Relaxed structures: TiN(001) on C-ended W2C(110) (ζ-Fe2N structure)

The metal film is strained to fit the substrate, and the learned potential PET-MAD placed it. DFT then relaxed the substrate's upper half and the film's two nearest planes, with the rest of the film rigid.

The substrate's slab alone (24 C and 48 W atoms), relaxed in r2SCAN+rVV10:
72
Lattice="7.6788 -5.1952 0 7.6788 5.1952 0 0 0 29.6923" pbc="T T F"
C 7.039 -3.735 5.5
C 3.2 1.137 5.501
C 10.879 1.137 5.501
C 7.039 1.46 5.5
W 9.094 -3.071 5.757
W 5.256 0.473 5.756
W 12.934 0.473 5.756
W 9.094 2.124 5.757
W 6.268 -2.126 6.526
W 2.428 -0.471 6.526
W 10.107 -0.471 6.526
W 6.268 3.07 6.526
W 7.689 -4.768 7.279
W 7.689 0.428 7.279
W 3.85 2.17 7.279
W 11.529 2.17 7.279
W 8.781 -2.272 8.242
W 4.942 -0.327 8.243
W 12.62 -0.327 8.243
W 8.781 2.923 8.242
C 3.019 -1.313 8.284
C 6.859 -1.285 8.284
C 10.698 -1.313 8.284
C 6.859 3.91 8.284
W 6.082 -3.032 9.182
W 2.243 0.434 9.183
W 9.921 0.434 9.183
W 6.082 2.163 9.182
W 3.537 -2.176 10.085
W 11.216 -2.176 10.085
W 7.377 -0.422 10.085
W 7.377 4.774 10.085
C 6.633 -3.898 11.03
W 8.544 -3.04 11.024
W 4.705 0.443 11.024
W 12.384 0.443 11.024
C 2.793 1.301 11.03
C 6.633 1.297 11.03
C 10.472 1.301 11.03
W 8.544 2.155 11.024
W 5.873 -2.192 12.016
C 3.967 -1.269 11.958
C 7.807 -1.329 11.957
C 11.646 -1.269 11.958
W 2.034 -0.406 12.016
W 9.712 -0.406 12.016
W 5.873 3.004 12.016
C 7.807 3.866 11.957
W 7.103 -4.776 12.894
W 7.103 0.42 12.894
W 3.264 2.178 12.894
W 10.942 2.178 12.894
W 8.221 -2.228 13.841
W 4.382 -0.37 13.842
W 12.06 -0.37 13.842
W 8.221 2.968 13.841
W 5.571 -3.061 14.611
W 1.732 0.463 14.611
W 9.411 0.463 14.611
W 5.571 2.134 14.611
C 7.488 -3.904 14.903
C 3.648 1.306 14.903
C 7.488 1.291 14.903
C 11.327 1.306 14.903
W 3.035 -2.02 15.45
W 10.714 -2.02 15.45
W 6.874 -0.578 15.45
W 6.874 4.618 15.45
C 4.975 -1.384 15.752
C 12.653 -1.384 15.752
C 8.814 -1.215 15.751
C 8.814 3.981 15.751

The strained film alone (36 N and 36 Ti atoms), relaxed in r2SCAN+rVV10:
72
Lattice="7.6788 -5.1952 0 7.6788 5.1952 0 0 0 29.6923" pbc="T T F"
N 8.413 -2.431 17.954
N 5.853 -0.699 17.954
N 10.119 -0.122 17.954
N 14.385 0.455 17.954
N 3.294 1.033 17.954
N 7.56 1.61 17.954
N 11.826 2.187 17.954
N 5 3.342 17.954
N 9.266 3.919 17.954
Ti 6.28 -2.719 18.108
Ti 10.546 -2.142 18.108
Ti 3.721 -0.988 18.108
Ti 7.987 -0.411 18.108
Ti 12.253 0.167 18.108
Ti 1.161 0.744 18.108
Ti 5.427 1.321 18.108
Ti 9.693 1.898 18.108
Ti 7.133 3.63 18.108
N 6.281 -2.719 20.099
Ti 8.414 -2.431 20.116
N 10.547 -2.142 20.099
N 3.721 -0.988 20.099
Ti 5.854 -0.699 20.116
N 7.987 -0.411 20.099
Ti 10.12 -0.122 20.116
N 12.253 0.167 20.099
Ti 14.386 0.455 20.116
N 1.161 0.744 20.099
Ti 3.294 1.033 20.116
N 5.427 1.321 20.099
Ti 7.56 1.61 20.116
N 9.693 1.898 20.099
Ti 11.826 2.187 20.116
Ti 5.001 3.342 20.116
N 7.134 3.63 20.099
Ti 9.267 3.919 20.116
Ti 6.28 -2.719 22.227
N 8.413 -2.431 22.227
Ti 10.546 -2.142 22.227
Ti 3.72 -0.988 22.227
N 5.853 -0.699 22.227
Ti 7.986 -0.41 22.227
N 10.119 -0.122 22.227
Ti 12.252 0.167 22.227
N 14.385 0.456 22.227
Ti 1.161 0.744 22.227
N 3.294 1.033 22.227
Ti 5.427 1.321 22.227
N 7.56 1.61 22.227
Ti 9.693 1.899 22.227
N 11.826 2.187 22.227
N 5 3.342 22.227
Ti 7.133 3.63 22.227
N 9.266 3.919 22.227
N 6.28 -2.719 24.34
Ti 8.413 -2.431 24.34
N 10.546 -2.142 24.34
N 3.72 -0.988 24.34
Ti 5.853 -0.699 24.34
N 7.986 -0.41 24.34
Ti 10.119 -0.122 24.34
N 12.252 0.167 24.34
Ti 14.385 0.456 24.34
N 1.161 0.744 24.34
Ti 3.294 1.033 24.34
N 5.427 1.321 24.34
Ti 7.56 1.61 24.34
N 9.693 1.899 24.34
Ti 11.826 2.187 24.34
Ti 5 3.342 24.34
N 7.133 3.63 24.34
Ti 9.266 3.919 24.34
